Relaxed structures from a DFT study of the Si vacancy at the Si core of the basal 90° Shockley partial in SiC (P63mc)

They can include metastable forms and reference structures, such as a clean host or a free molecule. Learned potentials proposed many of the starting structures, and made any amorphous part.

The defect in the dipole's cell (C448Si447, charge +1, net moment 1 μB), relaxed in r2SCAN:
895
Lattice="19.5304 -20.1947 -1.4829 17.7455 20.1947 1.5496 0 0 12.3107" pbc="T T T"
C 7.011 -2.975 -0.084
Si 5.33 -2.251 -0.1
C 19.075 -17.973 -0.014
Si 20.88 -17.348 -0.022
C 20.967 -15.453 -0.002
C 15.657 -15.439 0.008
Si 17.439 -14.809 0.007
Si 22.764 -14.829 0.001
C 17.486 -12.914 0.021
C 22.807 -12.923 0.023
Si 15.724 -12.286 0.024
Si 21.035 -12.287 0.024
Si 26.385 -12.322 0.044
C 10.429 -10.414 0.028
C 15.733 -10.403 0.037
C 21.053 -10.388 0.039
C 26.399 -10.404 0.048
Si 13.963 -9.781 0.038
Si 19.275 -9.758 0.041
Si 24.621 -9.751 0.045
C 8.651 -7.946 0.006
C 29.979 -7.848 0.049
Si 10.424 -7.353 0.038
C 31.814 -5.328 0.035
Si 6.936 -4.847 -0.032
Si 28.225 -4.646 0.045
C 33.717 -2.812 0.014
C 28.268 -2.734 0.032
Si 31.944 -2.166 0.012
C 13.947 -7.901 0.052
C 19.262 -7.858 0.055
C 24.624 -7.831 0.054
Si 15.703 -7.258 0.058
Si 21.036 -7.224 0.057
Si 26.408 -7.189 0.058
C 10.418 -5.505 0.061
C 15.657 -5.373 0.078
C 20.993 -5.327 0.071
C 26.41 -5.266 0.066
Si 12.146 -4.817 0.081
Si 17.406 -4.726 0.078
Si 22.766 -4.68 0.076
C 12.091 -2.933 0.126
C 17.296 -2.832 0.096
C 22.671 -2.776 0.099
Si 15.495 -2.219 0.112
Si 20.831 -2.182 0.095
Si 26.461 -2.083 0.065
C 15.273 -0.334 0.139
C 20.627 -0.292 0.114
Si 18.793 0.33 0.112
Si 10.325 -2.407 0.154
Si 13.437 0.277 0.189
C 9.901 -0.574 0.449
C 8.31 -0.557 1.1
Si 7.892 -2.389 1.441
C 2.917 -0.317 1.424
Si 4.749 0.293 1.373
C 4.926 2.183 1.435
Si 6.77 2.765 1.44
Si 18.217 -17.338 1.527
C 23.645 -15.473 1.535
C 18.308 -15.446 1.541
Si 20.094 -14.814 1.54
Si 7.769 -7.343 1.538
C 7.782 -5.489 1.521
C 4.432 -2.871 1.452
Si 2.705 -2.211 1.459
Si 34.654 -2.19 1.549
C 34.839 -0.296 1.526
C 29.442 -0.231 1.537
Si 36.653 0.33 1.524
Si 31.298 0.37 1.545
Si 33.31 2.868 1.549
C 6.812 4.673 1.494
C 12.209 9.767 1.55
Si 10.432 10.421 1.541
C 15.8 12.308 1.534
C 21.1 12.29 1.535
Si 17.583 12.934 1.531
Si 22.872 12.895 1.536
Si 12.244 12.961 1.531
C 17.641 14.827 1.513
C 22.908 14.769 1.513
Si 14.095 15.48 1.514
Si 19.431 15.456 1.506
C 19.545 17.352 1.478
Si 17.798 17.996 1.485
Si 14.805 -14.795 1.551
C 14.842 -12.908 1.562
C 20.142 -12.914 1.559
C 25.482 -12.95 1.576
Si 13.084 -12.274 1.563
Si 18.375 -12.285 1.561
Si 23.707 -12.298 1.567
C 13.086 -10.407 1.573
C 18.388 -10.393 1.576
C 23.726 -10.39 1.58
Si 11.314 -9.803 1.57
Si 16.614 -9.766 1.578
Si 27.292 -9.76 1.591
Si 21.947 -9.75 1.58
C 11.306 -7.943 1.578
C 16.596 -7.874 1.594
C 21.944 -7.838 1.592
C 27.303 -7.833 1.594
Si 13.059 -7.297 1.592
Si 18.362 -7.24 1.596
Si 23.728 -7.197 1.595
Si 29.093 -7.207 1.593
C 13.027 -5.423 1.616
C 18.313 -5.35 1.612
C 23.709 -5.281 1.604
C 29.118 -5.292 1.588
Si 9.546 -4.915 1.601
Si 14.762 -4.752 1.621
Si 20.074 -4.709 1.612
Si 30.935 -4.687 1.578
Si 25.503 -4.611 1.606
C 14.663 -2.859 1.649
C 19.964 -2.813 1.625
C 31.01 -2.78 1.564
C 25.485 -2.653 1.617
Si 18.148 -2.201 1.634
Si 23.603 -2.142 1.614
Si 29.224 -2.126 1.567
C 17.95 -0.314 1.647
C 23.435 -0.247 1.639
Si 21.491 0.368 1.639
C 10.511 2.082 1.646
C 15.949 2.202 1.637
C 21.275 2.245 1.618
C 31.517 2.252 1.552
C 26.387 2.539 1.597
Si 12.306 2.765 1.641
Si 17.708 2.841 1.623
Si 22.996 2.918 1.631
Si 28.136 2.991 1.566
C 12.237 4.667 1.598
C 17.619 4.728 1.598
C 22.926 4.784 1.597
C 28.165 4.855 1.567
Si 8.621 5.28 1.559
Si 14.02 5.328 1.595
Si 19.379 5.375 1.593
Si 24.67 5.444 1.592
Si 29.932 5.438 1.565
C 8.633 7.211 1.553
C 13.993 7.234 1.574
C 19.34 7.264 1.575
C 24.645 7.309 1.576
C 29.947 7.31 1.573
Si 12.204 7.855 1.567
Si 17.557 7.883 1.572
Si 22.87 7.907 1.574
Si 28.178 7.924 1.573
C 17.551 9.773 1.555
C 22.857 9.775 1.56
Si 15.776 10.406 1.551
Si 21.088 10.405 1.554
Si 26.399 10.387 1.566
C 9.561 -3.085 1.665
Si 12.876 -2.26 1.674
Si 16.123 0.31 1.667
C 12.586 -0.379 1.755
Si 10.709 0.184 1.888
Si 7.488 0.207 2.749
C 5.612 -0.358 2.882
Si 6.936 -4.847 3.045
C 7.01 -2.975 2.994
Si 5.33 -2.251 2.978
Si 2.055 0.321 2.973
Si 28.573 0.454 3.045
C 7.679 2.104 2.969
C 2.222 2.212 2.994
Si 4.041 2.824 2.983
Si 5.921 5.328 3.035
C 20.287 14.812 3.049
Si 22.068 15.427 3.044
Si 16.774 15.465 3.05
C 16.882 17.364 3.029
C 19.078 -17.972 3.062
Si 20.881 -17.347 3.055
C 20.968 -15.452 3.075
C 15.669 -15.432 3.084
Si 17.446 -14.805 3.083
Si 22.764 -14.829 3.078
C 17.49 -12.91 3.098
C 22.808 -12.922 3.101
Si 15.729 -12.279 3.1
Si 21.036 -12.286 3.1
Si 26.385 -12.322 3.122
C 10.428 -10.41 3.106
C 15.735 -10.398 3.113
C 21.054 -10.387 3.115
C 26.399 -10.404 3.126
Si 13.963 -9.779 3.115
Si 19.275 -9.758 3.117
Si 24.621 -9.75 3.122
C 8.65 -7.945 3.083
C 13.947 -7.9 3.129
C 19.263 -7.858 3.132
C 24.624 -7.83 3.131
C 29.98 -7.849 3.135
Si 10.424 -7.353 3.116
Si 15.703 -7.258 3.135
Si 21.037 -7.223 3.133
Si 26.408 -7.185 3.132
C 10.418 -5.505 3.139
C 20.996 -5.326 3.144
C 26.409 -5.26 3.139
C 31.819 -5.332 3.12
Si 22.771 -4.676 3.141
Si 28.217 -4.629 3.126
C 22.687 -2.772 3.141
C 33.731 -2.819 3.096
C 28.251 -2.703 3.115
Si 31.965 -2.167 3.095
C 32.192 -0.277 3.05
Si 33.997 0.341 3.065
C 34.17 2.231 3.078
C 28.907 2.319 3.107
Si 9.542 2.688 3.137
Si 30.695 2.9 3.096
C 9.525 4.621 3.116
C 14.938 4.707 3.138
C 20.281 4.746 3.133
C 25.55 4.845 3.138
C 30.774 4.785 3.102
Si 11.318 5.29 3.128
Si 16.709 5.355 3.132
Si 22.031 5.4 3.134
Si 27.301 5.474 3.111
C 11.31 7.212 3.107
C 16.672 7.252 3.113
C 21.996 7.28 3.115
C 27.294 7.332 3.111
Si 9.528 7.855 3.093
Si 14.884 7.87 3.11
Si 20.218 7.894 3.111
Si 25.521 7.924 3.113
C 9.538 9.776 3.082
C 14.883 9.768 3.092
C 20.207 9.774 3.095
C 25.512 9.781 3.106
Si 13.105 10.407 3.087
Si 18.437 10.408 3.091
Si 23.738 10.396 3.097
C 13.128 12.32 3.073
C 18.457 12.303 3.073
C 23.741 12.267 3.079
Si 14.919 12.941 3.071
Si 20.233 12.924 3.07
C 14.973 14.838 3.055
C 15.657 -5.374 3.155
Si 12.146 -4.817 3.159
Si 17.405 -4.727 3.154
C 12.091 -2.933 3.204
C 17.295 -2.833 3.17
Si 10.325 -2.407 3.232
Si 15.495 -2.22 3.187
Si 20.845 -2.185 3.154
Si 26.428 -2.035 3.179
C 15.271 -0.335 3.213
C 20.655 -0.297 3.161
Si 18.809 0.329 3.172
Si 24.31 0.449 3.168
C 13.251 2.168 3.191
C 18.624 2.219 3.16
C 23.894 2.287 3.159
Si 15.024 2.817 3.171
Si 20.369 2.863 3.156
Si 25.588 2.976 3.18
Si 13.437 0.277 3.265
C 26.531 -0.153 3.358
C 9.901 -0.574 3.527
C 8.31 -0.557 4.178
C 4.431 -2.871 4.529
Si 7.892 -2.389 4.519
Si 2.705 -2.211 4.537
C 2.915 -0.316 4.503
C 29.563 -0.219 4.512
Si 4.748 0.293 4.451
C 4.925 2.183 4.513
Si 6.769 2.765 4.518
C 17.983 19.891 4.543
Si 18.222 -17.335 4.605
C 23.645 -15.473 4.613
C 18.311 -15.443 4.619
Si 14.825 -14.773 4.627
Si 20.096 -14.813 4.618
C 14.852 -12.893 4.64
C 20.144 -12.913 4.636
Si 13.089 -12.27 4.641
Si 18.377 -12.283 4.639
Si 23.707 -12.298 4.644
Si 11.314 -9.802 4.648
Si 7.769 -7.343 4.616
C 7.782 -5.489 4.599
C 31.009 -2.779 4.646
Si 34.661 -2.19 4.629
Si 29.227 -2.09 4.635
C 34.85 -0.295 4.605
Si 36.659 0.331 4.603
Si 31.362 0.372 4.575
C 31.55 2.262 4.619
Si 33.33 2.874 4.619
C 6.812 4.673 4.572
C 28.168 4.875 4.646
Si 8.621 5.281 4.637
Si 29.938 5.452 4.644
C 8.632 7.212 4.631
Si 12.204 7.855 4.644
Si 17.557 7.883 4.649
C 12.209 9.767 4.628
C 17.551 9.773 4.632
C 22.856 9.777 4.638
Si 10.433 10.421 4.623
Si 15.776 10.406 4.628
Si 21.088 10.406 4.631
Si 26.398 10.389 4.644
C 15.8 12.308 4.612
C 21.099 12.291 4.613
Si 17.583 12.934 4.609
Si 22.872 12.895 4.613
Si 12.246 12.959 4.613
C 17.641 14.826 4.591
C 22.908 14.77 4.591
Si 14.1 15.477 4.595
Si 19.431 15.456 4.584
C 19.545 17.352 4.556
Si 17.799 17.995 4.563
C 25.482 -12.95 4.654
C 13.087 -10.404 4.652
C 18.389 -10.392 4.653
C 23.725 -10.39 4.657
Si 16.614 -9.765 4.656
Si 21.945 -9.752 4.658
Si 27.292 -9.757 4.668
C 11.306 -7.942 4.656
C 16.596 -7.874 4.671
C 21.939 -7.844 4.67
C 27.301 -7.828 4.671
Si 13.059 -7.296 4.67
Si 18.362 -7.24 4.673
Si 23.72 -7.204 4.671
Si 29.089 -7.195 4.673
C 13.028 -5.423 4.694
C 18.313 -5.35 4.688
C 23.692 -5.296 4.678
C 29.109 -5.269 4.672
Si 9.546 -4.914 4.679
Si 14.763 -4.752 4.699
Si 20.074 -4.709 4.684
Si 30.933 -4.681 4.659
Si 25.477 -4.631 4.674
C 9.561 -3.085 4.743
C 14.664 -2.859 4.726
C 19.967 -2.813 4.689
C 25.419 -2.712 4.677
Si 18.15 -2.201 4.703
Si 23.564 -2.143 4.681
C 17.951 -0.315 4.708
C 23.381 -0.253 4.672
Si 16.124 0.309 4.736
Si 21.504 0.356 4.686
C 10.511 2.082 4.723
C 15.948 2.201 4.711
C 21.27 2.238 4.689
C 26.417 2.402 4.746
Si 12.306 2.765 4.718
Si 17.707 2.84 4.695
Si 22.999 2.891 4.697
Si 28.147 3.031 4.66
C 12.237 4.667 4.676
C 17.618 4.728 4.672
C 22.924 4.772 4.671
Si 14.02 5.327 4.672
Si 19.378 5.373 4.667
Si 24.662 5.45 4.67
C 13.993 7.234 4.651
C 19.34 7.264 4.651
C 24.641 7.315 4.654
C 29.949 7.32 4.651
Si 22.868 7.91 4.651
Si 28.178 7.929 4.651
Si 12.877 -2.261 4.751
C 12.588 -0.379 4.832
Si 10.709 0.185 4.966
Si 26.707 0.578 5.056
Si 7.488 0.207 5.827
C 5.612 -0.358 5.96
Si 28.842 0.571 6.03
C 7.679 2.104 6.046
C 19.076 -17.971 6.144
Si 20.88 -17.347 6.135
Si 6.936 -4.847 6.123
C 7.01 -2.975 6.071
Si 5.329 -2.251 6.056
C 32.199 -0.271 6.123
Si 2.054 0.322 6.053
Si 34.004 0.345 6.142
C 2.221 2.213 6.073
Si 4.041 2.825 6.061
Si 5.921 5.328 6.113
Si 14.921 12.94 6.15
Si 20.233 12.925 6.148
C 14.976 14.836 6.136
C 20.287 14.813 6.127
Si 22.068 15.428 6.122
Si 16.776 15.465 6.129
C 16.887 17.363 6.108
C 20.968 -15.452 6.154
C 15.675 -15.427 6.163
Si 17.45 -14.803 6.162
Si 22.764 -14.829 6.156
C 17.493 -12.909 6.177
C 22.807 -12.923 6.178
Si 15.732 -12.275 6.18
Si 21.035 -12.287 6.178
Si 26.385 -12.321 6.2
C 10.428 -10.411 6.185
C 15.736 -10.396 6.193
C 21.052 -10.389 6.193
C 26.398 -10.402 6.204
Si 13.964 -9.778 6.194
Si 19.273 -9.759 6.196
Si 24.62 -9.751 6.199
C 8.651 -7.944 6.161
C 13.947 -7.899 6.208
C 19.259 -7.86 6.21
C 24.62 -7.831 6.209
C 29.978 -7.843 6.212
Si 10.425 -7.352 6.194
Si 15.704 -7.258 6.213
Si 21.032 -7.227 6.211
Si 26.404 -7.185 6.209
C 10.418 -5.504 6.216
C 15.658 -5.373 6.233
C 20.987 -5.33 6.222
C 26.392 -5.26 6.216
C 31.817 -5.331 6.198
Si 12.146 -4.817 6.237
Si 17.408 -4.725 6.231
Si 22.759 -4.685 6.216
Si 28.189 -4.597 6.2
C 17.301 -2.831 6.246
C 22.658 -2.783 6.215
C 33.73 -2.818 6.174
C 28.178 -2.622 6.185
Si 20.826 -2.181 6.226
Si 31.964 -2.163 6.171
C 20.618 -0.295 6.214
Si 18.796 0.328 6.236
C 18.613 2.218 6.233
C 34.178 2.235 6.156
C 23.862 2.271 6.245
C 29.017 2.42 6.174
Si 9.543 2.688 6.215
Si 15.024 2.816 6.247
Si 20.358 2.861 6.222
Si 25.553 3.002 6.247
Si 30.764 2.955 6.167
C 9.525 4.621 6.194
C 14.938 4.707 6.215
C 20.276 4.745 6.207
C 30.807 4.824 6.177
C 25.534 4.855 6.215
Si 11.318 5.29 6.206
Si 16.709 5.354 6.208
Si 22.025 5.398 6.203
Si 27.293 5.481 6.187
C 11.309 7.212 6.185
C 16.672 7.252 6.19
C 21.994 7.28 6.19
C 27.291 7.337 6.189
Si 9.528 7.855 6.171
Si 14.884 7.869 6.187
Si 20.217 7.894 6.187
Si 25.518 7.928 6.191
C 9.537 9.777 6.161
C 14.884 9.768 6.17
C 20.207 9.775 6.173
C 25.51 9.784 6.183
Si 13.106 10.407 6.166
Si 18.436 10.408 6.168
Si 23.737 10.398 6.174
C 13.13 12.318 6.154
C 18.457 12.303 6.151
C 23.74 12.268 6.157
C 12.092 -2.933 6.282
Si 10.325 -2.407 6.31
Si 15.498 -2.219 6.264
Si 26.246 -2.087 6.258
C 15.276 -0.334 6.288
Si 13.439 0.277 6.342
Si 24.069 0.38 6.29
C 13.252 2.168 6.268
C 25.838 -0.238 6.443
C 9.902 -0.574 6.605
C 8.31 -0.557 7.255
Si 4.748 0.293 7.529
C 4.431 -2.871 7.608
Si 7.892 -2.389 7.597
Si 2.705 -2.211 7.616
C 2.915 -0.316 7.582
C 29.593 -0.201 7.588
C 4.925 2.183 7.591
Si 6.769 2.765 7.595
C 6.812 4.673 7.65
C 19.546 17.353 7.634
Si 17.8 17.996 7.642
C 17.981 19.893 7.625
Si 18.218 -17.336 7.688
C 23.644 -15.473 7.691
C 18.309 -15.444 7.7
Si 14.819 -14.78 7.703
Si 20.095 -14.814 7.698
C 14.849 -12.898 7.716
C 20.143 -12.914 7.715
C 25.482 -12.95 7.731
Si 13.086 -12.273 7.72
Si 18.376 -12.284 7.719
Si 23.707 -12.298 7.722
C 13.087 -10.407 7.731
C 18.388 -10.393 7.733
C 23.724 -10.391 7.735
Si 11.314 -9.803 7.726
Si 16.614 -9.765 7.736
Si 21.942 -9.755 7.736
Si 27.291 -9.756 7.745
C 11.306 -7.942 7.734
C 21.933 -7.849 7.748
C 27.298 -7.825 7.749
Si 7.769 -7.343 7.694
Si 13.06 -7.296 7.748
Si 23.711 -7.211 7.749
Si 29.084 -7.188 7.746
C 7.782 -5.489 7.677
C 29.098 -5.252 7.739
Si 30.926 -4.674 7.732
C 30.99 -2.771 7.714
Si 34.656 -2.189 7.707
Si 29.204 -2.068 7.696
C 34.835 -0.292 7.694
Si 36.652 0.333 7.686
Si 31.382 0.382 7.658
C 31.569 2.271 7.699
Si 33.342 2.879 7.701
Si 28.161 3.034 7.71
C 22.911 4.78 7.745
C 28.168 4.877 7.719
Si 8.621 5.28 7.715
Si 19.375 5.373 7.743
Si 24.649 5.459 7.74
Si 29.941 5.456 7.716
C 8.632 7.211 7.709
C 13.993 7.234 7.729
C 19.339 7.264 7.728
C 24.637 7.321 7.732
C 29.949 7.322 7.728
Si 12.203 7.856 7.722
Si 17.557 7.883 7.726
Si 22.864 7.913 7.727
Si 28.177 7.928 7.73
C 12.208 9.768 7.706
C 17.551 9.773 7.71
C 22.854 9.779 7.715
Si 10.431 10.423 7.7
Si 15.776 10.406 7.706
Si 21.086 10.407 7.709
Si 26.398 10.39 7.722
C 15.801 12.307 7.691
C 21.099 12.291 7.691
Si 17.583 12.934 7.687
Si 22.871 12.896 7.691
Si 12.246 12.961 7.691
C 17.642 14.826 7.67
C 22.908 14.77 7.669
Si 14.1 15.478 7.673
Si 19.432 15.456 7.662
C 16.596 -7.873 7.75
Si 18.361 -7.24 7.752
C 13.029 -5.422 7.771
C 18.312 -5.349 7.767
C 23.673 -5.308 7.759
Si 9.546 -4.914 7.757
Si 14.764 -4.751 7.776
Si 20.073 -4.708 7.764
Si 25.454 -4.659 7.762
C 9.561 -3.085 7.82
C 14.667 -2.858 7.803
C 19.967 -2.809 7.774
C 25.355 -2.763 7.78
Si 12.878 -2.26 7.829
Si 18.15 -2.198 7.784
Si 23.497 -2.157 7.771
C 17.951 -0.312 7.789
C 23.172 -0.278 7.773
Si 16.125 0.31 7.816
Si 21.401 0.349 7.771
C 10.512 2.082 7.801
C 15.946 2.201 7.789
C 21.237 2.239 7.767
C 26.418 2.401 7.772
Si 12.307 2.765 7.796
Si 17.703 2.84 7.772
Si 22.963 2.901 7.757
C 12.238 4.667 7.754
C 17.616 4.727 7.75
Si 14.021 5.327 7.75
C 12.59 -0.378 7.91
Si 10.711 0.185 8.044
Si 26.592 0.558 7.987
Si 7.489 0.207 8.904
C 5.613 -0.358 9.038
C 7.011 -2.975 9.149
Si 5.33 -2.251 9.134
Si 2.053 0.322 9.131
Si 28.764 0.545 9.07
C 7.68 2.104 9.124
Si 4.04 2.824 9.139
C 19.073 -17.973 9.223
Si 20.879 -17.348 9.213
C 20.967 -15.453 9.233
C 15.663 -15.435 9.241
Si 17.442 -14.807 9.241
Si 22.763 -14.83 9.235
C 8.651 -7.946 9.239
Si 6.936 -4.847 9.201
C 33.72 -2.813 9.248
Si 31.95 -2.161 9.246
C 32.157 -0.266 9.231
Si 33.982 0.346 9.236
C 2.22 2.213 9.151
C 34.171 2.234 9.243
C 28.987 2.387 9.234
Si 30.746 2.939 9.237
Si 5.921 5.328 9.191
Si 9.528 7.855 9.248
C 9.536 9.777 9.237
C 14.884 9.768 9.248
Si 13.106 10.407 9.243
Si 18.436 10.409 9.246
C 13.13 12.319 9.23
C 18.457 12.303 9.229
C 23.74 12.268 9.235
Si 14.921 12.94 9.227
Si 20.233 12.925 9.226
C 14.975 14.837 9.213
C 20.287 14.813 9.205
Si 22.068 15.428 9.2
Si 16.775 15.466 9.206
C 16.884 17.365 9.187
C 17.488 -12.912 9.255
C 22.807 -12.923 9.257
Si 15.727 -12.282 9.259
Si 21.035 -12.288 9.257
Si 26.384 -12.322 9.277
C 10.428 -10.414 9.262
C 15.734 -10.4 9.272
C 21.052 -10.39 9.272
C 26.398 -10.403 9.281
Si 13.963 -9.78 9.272
Si 19.273 -9.759 9.275
Si 24.619 -9.752 9.277
C 13.947 -7.9 9.286
C 19.259 -7.86 9.289
C 24.619 -7.832 9.287
C 29.978 -7.845 9.281
Si 10.425 -7.353 9.272
Si 15.704 -7.258 9.292
Si 21.031 -7.227 9.29
Si 26.403 -7.187 9.292
C 10.418 -5.505 9.294
C 15.658 -5.372 9.311
C 20.986 -5.33 9.303
C 26.388 -5.262 9.3
C 31.815 -5.328 9.27
Si 12.146 -4.817 9.314
Si 17.408 -4.724 9.31
Si 22.757 -4.688 9.306
Si 28.182 -4.599 9.274
C 17.301 -2.829 9.327
C 22.653 -2.784 9.327
C 28.159 -2.615 9.255
Si 15.498 -2.218 9.343
Si 20.817 -2.181 9.322
Si 26.212 -2.099 9.318
C 20.592 -0.294 9.329
Si 18.779 0.329 9.335
Si 23.946 0.389 9.297
C 13.252 2.168 9.347
C 18.605 2.219 9.316
C 23.839 2.282 9.296
Si 9.543 2.688 9.292
Si 15.025 2.816 9.326
Si 20.345 2.865 9.301
Si 25.538 3.009 9.27
C 9.525 4.621 9.271
C 14.939 4.707 9.294
C 20.271 4.748 9.287
C 30.796 4.811 9.251
C 25.529 4.854 9.277
Si 11.319 5.29 9.284
Si 16.71 5.354 9.287
Si 22.018 5.406 9.277
Si 27.293 5.47 9.262
C 11.309 7.212 9.263
C 16.673 7.251 9.268
C 21.992 7.284 9.268
C 27.29 7.328 9.268
Si 14.884 7.869 9.265
Si 20.215 7.895 9.265
Si 25.518 7.927 9.268
C 20.206 9.776 9.25
C 25.511 9.783 9.261
Si 23.737 10.397 9.252
C 12.092 -2.933 9.359
Si 10.326 -2.407 9.387
C 15.277 -0.333 9.369
C 25.674 -0.252 9.362
Si 13.44 0.277 9.421
C 9.902 -0.574 9.683
C 8.311 -0.557 10.333
Si 4.749 0.293 10.606
C 4.432 -2.871 10.685
Si 7.892 -2.389 10.674
Si 2.705 -2.211 10.693
C 2.916 -0.317 10.658
C 29.408 -0.192 10.73
C 4.926 2.183 10.669
Si 6.77 2.765 10.673
C 6.812 4.672 10.727
C 17.641 14.827 10.748
C 22.908 14.77 10.747
Si 14.096 15.48 10.748
Si 19.431 15.456 10.74
C 19.544 17.353 10.712
Si 17.798 17.996 10.72
C 17.978 19.893 10.704
Si 18.211 -17.339 10.764
C 23.645 -15.473 10.769
C 18.304 -15.447 10.777
Si 14.803 -14.797 10.782
Si 20.092 -14.815 10.775
C 14.841 -12.909 10.793
C 20.141 -12.915 10.793
C 25.482 -12.95 10.809
Si 13.083 -12.278 10.796
Si 18.374 -12.286 10.796
Si 23.707 -12.298 10.8
C 13.086 -10.41 10.806
C 18.388 -10.394 10.811
C 23.725 -10.391 10.813
Si 11.314 -9.804 10.803
Si 16.614 -9.767 10.813
Si 21.944 -9.753 10.813
Si 27.292 -9.759 10.823
C 11.306 -7.943 10.811
C 16.596 -7.875 10.828
C 21.938 -7.845 10.826
C 27.3 -7.83 10.826
Si 7.769 -7.344 10.771
Si 13.06 -7.296 10.826
Si 18.361 -7.24 10.83
Si 23.718 -7.207 10.829
Si 29.088 -7.199 10.816
C 7.782 -5.489 10.754
C 13.028 -5.423 10.849
C 18.312 -5.349 10.846
C 23.687 -5.298 10.843
C 29.106 -5.274 10.803
Si 9.546 -4.915 10.834
Si 20.073 -4.708 10.847
Si 30.925 -4.676 10.804
C 30.986 -2.766 10.782
Si 34.651 -2.189 10.783
Si 29.19 -2.092 10.779
C 34.829 -0.294 10.773
Si 36.648 0.332 10.764
Si 31.292 0.385 10.759
Si 26.284 0.577 10.828
C 21.241 2.246 10.845
C 31.531 2.263 10.782
C 26.392 2.387 10.797
Si 22.958 2.924 10.816
Si 33.319 2.872 10.782
Si 28.15 2.987 10.783
C 12.238 4.667 10.831
C 17.617 4.728 10.832
C 22.91 4.79 10.819
C 28.159 4.84 10.797
Si 8.621 5.28 10.792
Si 14.021 5.327 10.828
Si 19.377 5.375 10.825
Si 29.931 5.437 10.794
Si 24.652 5.458 10.812
C 8.632 7.211 10.786
C 13.993 7.234 10.807
C 19.34 7.264 10.808
C 24.639 7.319 10.808
C 29.944 7.309 10.805
Si 12.204 7.855 10.8
Si 17.557 7.883 10.805
Si 22.864 7.911 10.805
Si 28.177 7.924 10.807
C 12.208 9.767 10.783
C 17.551 9.773 10.788
C 22.855 9.778 10.793
Si 10.432 10.422 10.774
Si 15.776 10.406 10.784
Si 21.087 10.407 10.787
Si 26.399 10.388 10.8
C 15.801 12.308 10.768
C 21.099 12.291 10.768
Si 17.583 12.934 10.765
Si 22.872 12.895 10.769
Si 12.245 12.962 10.765
Si 14.763 -4.751 10.854
Si 25.471 -4.642 10.854
C 9.561 -3.085 10.897
C 14.665 -2.858 10.881
C 19.964 -2.81 10.865
C 25.403 -2.72 10.893
Si 12.877 -2.26 10.907
Si 18.147 -2.198 10.87
Si 23.532 -2.154 10.873
C 17.947 -0.312 10.884
C 23.231 -0.259 10.884
Si 16.122 0.31 10.902
Si 21.406 0.363 10.873
C 10.512 2.082 10.879
C 15.947 2.202 10.871
Si 12.307 2.765 10.874
Si 17.705 2.841 10.856
C 12.589 -0.378 10.987
Si 10.71 0.185 11.121
Si 7.489 0.207 11.982
C 5.613 -0.358 12.115
Si 2.055 0.321 12.207
C 7.68 2.104 12.201
C 2.222 2.212 12.228
Si 4.041 2.824 12.217
C 32.127 -0.271 12.304
C 26.797 -0.246 12.264
Si 33.967 0.343 12.309
Si 28.617 0.446 12.339
C 34.158 2.23 12.319
C 28.914 2.308 12.33
Si 30.697 2.899 12.324
C 9.525 4.621 12.349
C 30.773 4.782 12.332
C 25.536 4.85 12.346
Si 5.921 5.328 12.268
Si 27.298 5.464 12.341
C 11.309 7.212 12.34
C 16.673 7.252 12.347
C 21.996 7.281 12.348
C 27.293 7.324 12.344
Si 9.528 7.855 12.325
Si 14.884 7.869 12.343
Si 20.217 7.894 12.345
Si 25.52 7.922 12.346
C 9.537 9.776 12.314
C 14.883 9.768 12.325
C 20.207 9.775 12.328
C 25.512 9.78 12.339
Si 13.106 10.407 12.32
Si 18.437 10.408 12.324
Si 23.738 10.395 12.33
C 13.129 12.319 12.306
C 18.457 12.303 12.306
C 23.741 12.266 12.313
Si 14.92 12.941 12.304
Si 20.233 12.925 12.304
C 14.973 14.839 12.289
C 20.287 14.812 12.283
Si 22.068 15.427 12.277
Si 16.774 15.466 12.283
C 16.88 17.365 12.263
Si 23.985 0.508 12.381
C 13.252 2.168 12.425
C 18.619 2.22 12.399
C 23.837 2.331 12.366
Si 9.543 2.688 12.37
Si 15.024 2.817 12.406
Si 20.361 2.868 12.389
Si 25.557 2.995 12.359
C 14.938 4.707 12.373
C 20.279 4.748 12.369
Si 11.318 5.29 12.361
Si 16.71 5.355 12.366
Si 22.027 5.402 12.364
C 17.982 19.891 13.778
